Relaxed surfaces of Ti4GeN2 (Cmcm)

Miller indices refer to the conventional cell with roughly a = 3.2 Å, b = 10.2 Å, c = 10.7 Å. A slab's termination, or an adsorbate's site, needn't be the most stable one. Unless it was free, the lattice is the bulk crystal's, which may come from another functional.

A (130) slab (8 Ge, 16 N and 32 Ti atoms), relaxed in RPBE:
56
Lattice="7.0619 0 0 0 10.7428 0 0 0 23.2899" pbc="T T F"
Ge 6.672 8.057 7.073
Ti 2.108 8.057 7.662
Ti 4.614 6.504 7.757
Ti 4.614 9.611 7.757
N 2.559 6.061 7.934
N 2.559 10.053 7.934
N 5.335 0.676 8.276
N 5.335 4.695 8.276
Ti 0.378 5.466 8.298
Ti 0.378 10.649 8.298
Ge 1.253 2.686 8.425
Ti 3.325 1.108 8.671
Ti 5.755 2.686 8.658
Ti 3.325 4.264 8.671
Ge 4.505 8.057 9.755
Ti 7.059 8.057 9.814
Ti 2.428 6.497 10.032
Ti 2.428 9.617 10.032
N 0.361 6.029 10.282
N 0.361 10.086 10.282
Ti 5.316 5.378 10.495
Ti 5.316 10.736 10.495
N 3.206 0.678 10.7
N 3.206 4.694 10.7
Ti 1.175 1.151 10.98
Ti 3.632 2.686 11.04
Ti 1.175 4.22 10.98
Ge 6.169 2.686 11.156
Ge 2.309 8.057 12.134
Ti 0.241 6.523 12.31
Ti 4.846 8.057 12.25
Ti 0.241 9.591 12.31
N 5.272 6.049 12.59
N 5.272 10.065 12.59
Ti 3.162 0.007 12.795
Ti 3.162 5.365 12.795
N 1.055 0.657 13.007
N 1.055 4.714 13.007
Ti 6.05 1.126 13.258
Ti 6.05 4.246 13.258
Ti 1.418 2.686 13.476
Ge 3.972 2.686 13.535
Ti 5.152 6.479 14.619
Ti 2.723 8.057 14.632
Ti 5.152 9.635 14.619
Ge 0.163 8.057 14.865
Ti 1.038 0.094 14.992
Ti 1.038 5.277 14.992
N 3.142 6.047 15.014
N 3.142 10.067 15.014
N 5.919 0.69 15.356
N 5.919 4.682 15.356
Ti 3.864 1.132 15.533
Ti 3.864 4.239 15.533
Ti 6.37 2.686 15.628
Ge 1.806 2.686 16.217

A (130) slab with N added as an adsorbate (8 Ge, 17 N and 32 Ti atoms), relaxed in RPBE with the first 32 atoms held:
57
Lattice="7.0619 0 0 0 10.7428 0 0 0 23.2899" pbc="T T F"
Ge 6.672 8.057 5.823
Ti 2.108 8.057 6.412
Ti 4.614 6.504 6.507
Ti 4.614 9.611 6.507
N 2.559 6.061 6.684
N 2.559 10.053 6.684
N 5.335 0.676 7.026
N 5.335 4.695 7.026
Ti 0.378 5.466 7.048
Ti 0.378 10.649 7.048
Ge 1.253 2.686 7.175
Ti 3.325 1.108 7.421
Ti 5.755 2.686 7.408
Ti 3.325 4.264 7.421
Ge 4.505 8.057 8.505
Ti 7.059 8.057 8.564
Ti 2.428 6.497 8.782
Ti 2.428 9.617 8.782
N 0.361 6.029 9.032
N 0.361 10.086 9.032
Ti 5.316 5.378 9.245
Ti 5.316 10.736 9.245
N 3.206 0.678 9.45
N 3.206 4.694 9.45
Ti 1.175 1.151 9.73
Ti 1.175 4.22 9.73
Ti 3.632 2.686 9.79
Ge 6.169 2.686 9.906
Ge 2.309 8.057 10.884
Ti 4.846 8.057 11
Ti 0.241 6.523 11.06
Ti 0.241 9.591 11.06
N 5.267 6.038 11.345
N 5.267 10.076 11.345
Ti 3.157 0.018 11.552
Ti 3.157 5.354 11.552
N 1.045 0.666 11.753
N 1.045 4.706 11.753
Ti 6.028 1.147 12.009
Ti 6.028 4.225 12.009
Ti 1.395 2.686 12.189
Ge 3.933 2.686 12.284
Ti 5.135 6.474 13.365
Ti 2.693 8.057 13.395
Ti 5.135 9.641 13.365
Ge 0.144 8.057 13.607
Ti 1.071 0.129 13.733
Ti 1.071 5.242 13.733
N 3.145 6.055 13.762
N 3.145 10.059 13.762
N 5.977 0.651 14.011
N 5.977 4.721 14.011
Ti 3.924 1.213 14.387
Ti 3.924 4.158 14.388
Ti 6.298 2.686 14.509
Ge 1.696 2.686 14.87
N 4.641 2.686 15.445
